Relaxed structures: In0.5Ga0.5Sb/In0.5Al0.5Sb on In0.375Al0.625Sb(110)

Each layer is strained to the substrate's lattice, and an alloy is one quasirandom cell.

Bulk In0.5Ga0.5Sb, strained in its (110) plane (8 Ga, 8 In and 16 Sb atoms), relaxed in r2SCAN+rVV10:
32
Lattice="8.9095 0 0 0 12.6 0 0 0 8.9484" pbc="T T T"
Sb 6.679 4.606 1.011
Sb 2.326 11.023 1.018
Sb 2.225 4.723 1.121
In 8.868 6.35 1.078
In 4.492 6.35 1.084
Sb 6.585 10.923 1.121
Ga 4.49 12.54 1.085
In 8.878 12.56 1.087
Sb 4.457 1.359 3.353
In 2.268 3.105 3.396
In 6.644 3.104 3.39
Sb 8.804 7.976 3.354
In 2.26 9.496 3.387
Ga 6.647 9.496 3.39
Sb 0.002 1.47 3.463
Sb 4.559 7.871 3.456
Sb 2.334 4.839 5.595
Ga 4.494 6.359 5.632
In 8.875 6.351 5.63
Sb 6.68 11.023 5.595
Ga 4.485 12.549 5.622
Ga 8.876 12.557 5.628
Sb 6.578 4.723 5.698
Sb 2.225 11.123 5.691
Sb 8.81 1.575 7.724
Sb 4.457 7.981 7.732
Sb 4.552 1.464 7.828
In 2.262 3.105 7.793
Ga 6.643 3.094 7.791
Sb 0.003 8.087 7.828
Ga 2.261 9.513 7.795
Ga 6.652 9.506 7.8

A superlattice of the two layers (16 Al, 16 Ga, 32 In and 64 Sb atoms), relaxed in r2SCAN:
128
Lattice="8.9095 0 0 0 12.6 0 0 0 35.9039" pbc="T T T"
Sb 6.679 4.613 1.019
Sb 2.325 11.022 1.02
Sb 2.225 4.723 1.117
In 4.49 6.352 1.083
In 8.868 6.351 1.078
Sb 6.584 10.925 1.125
Ga 4.486 12.541 1.089
In 8.879 12.561 1.089
Sb 4.457 1.362 3.354
In 2.269 3.106 3.395
In 6.644 3.105 3.393
Sb 8.803 7.979 3.352
In 2.258 9.498 3.388
Ga 6.646 9.5 3.394
Sb 0.002 1.472 3.463
Sb 4.558 7.874 3.455
Sb 2.334 4.841 5.594
Ga 4.494 6.363 5.633
In 8.874 6.353 5.629
Sb 6.68 11.025 5.599
Ga 4.485 12.551 5.624
Ga 8.875 12.56 5.63
Sb 6.577 4.725 5.698
Sb 2.225 11.124 5.691
Sb 8.81 1.577 7.728
Sb 4.457 7.983 7.735
Sb 4.551 1.467 7.828
In 2.262 3.108 7.794
Ga 6.643 3.095 7.792
Sb 0.003 8.087 7.828
Ga 2.262 9.516 7.796
Ga 6.653 9.507 7.803
Sb 6.679 4.608 9.963
In 4.492 6.351 10.035
In 8.867 6.352 10.028
Sb 2.326 11.024 9.97
Ga 4.49 12.541 10.033
In 8.878 12.563 10.039
Sb 2.224 4.724 10.072
Sb 6.586 10.925 10.072
Sb 4.457 1.361 12.301
In 2.269 3.107 12.349
In 6.645 3.105 12.343
Sb 8.803 7.978 12.306
In 2.259 9.497 12.339
Ga 6.646 9.498 12.342
Sb 0.002 1.472 12.416
Sb 4.559 7.873 12.408
Sb 2.333 4.843 14.548
Sb 6.68 11.024 14.547
Sb 6.578 4.728 14.65
Ga 4.494 6.364 14.587
In 8.874 6.355 14.583
Sb 2.225 11.124 14.645
Ga 4.485 12.551 14.57
Ga 8.875 12.56 14.583
Sb 8.811 1.577 16.681
In 2.262 3.11 16.744
Ga 6.645 3.1 16.743
Sb 4.457 7.983 16.691
Sb 4.552 1.473 16.769
Sb 0.003 8.083 16.785
Ga 2.259 9.514 16.75
Ga 6.655 9.505 16.751
Sb 6.679 4.613 18.921
Sb 2.321 11.021 18.928
Sb 2.226 4.72 19.027
In 4.488 6.351 18.992
In 8.873 6.35 18.988
Sb 6.588 10.923 19.02
Al 4.488 12.555 18.989
In 8.877 12.562 18.99
Sb 4.458 1.37 21.271
In 2.262 3.11 21.309
In 6.651 3.111 21.301
Sb 8.815 7.965 21.274
In 2.259 9.497 21.302
Al 6.653 9.494 21.3
Sb 0.001 1.469 21.368
Sb 4.553 7.868 21.367
Sb 2.321 4.819 23.528
Sb 6.68 11.018 23.523
Al 4.482 12.557 23.549
Sb 6.585 4.717 23.62
Al 4.486 6.349 23.554
In 8.877 6.348 23.556
Sb 2.228 11.113 23.619
Al 8.88 12.559 23.552
Sb 8.818 1.567 25.675
In 2.26 3.106 25.743
Al 6.651 3.106 25.743
Sb 4.458 7.968 25.678
Al 2.258 9.501 25.744
Al 6.655 9.499 25.746
Sb 4.551 1.467 25.77
Sb 0.001 8.066 25.772
Sb 6.679 4.617 27.929
Sb 2.321 11.019 27.93
Sb 2.227 4.718 28.025
In 8.874 6.349 27.989
In 4.486 6.352 27.991
Sb 6.586 10.923 28.024
Al 4.485 12.556 27.995
In 8.879 12.561 27.993
Sb 4.457 1.37 30.275
In 2.263 3.108 30.308
In 6.65 3.111 30.304
Sb 8.816 7.967 30.272
In 2.259 9.498 30.303
Al 6.653 9.496 30.303
Sb 0.001 1.469 30.368
Sb 4.553 7.869 30.365
Sb 2.321 4.816 32.526
Sb 6.68 11.018 32.526
Sb 6.584 4.715 32.62
Al 4.486 6.348 32.551
In 8.877 6.346 32.553
Sb 2.228 11.113 32.617
Al 4.482 12.557 32.554
Al 8.88 12.559 32.551
Sb 8.818 1.565 34.673
In 2.261 3.104 34.745
Al 6.65 3.1 34.743
Sb 4.458 7.967 34.673
Al 2.26 9.502 34.741
Al 6.652 9.5 34.748
Sb 4.549 1.461 34.781
Sb 0 8.07 34.767
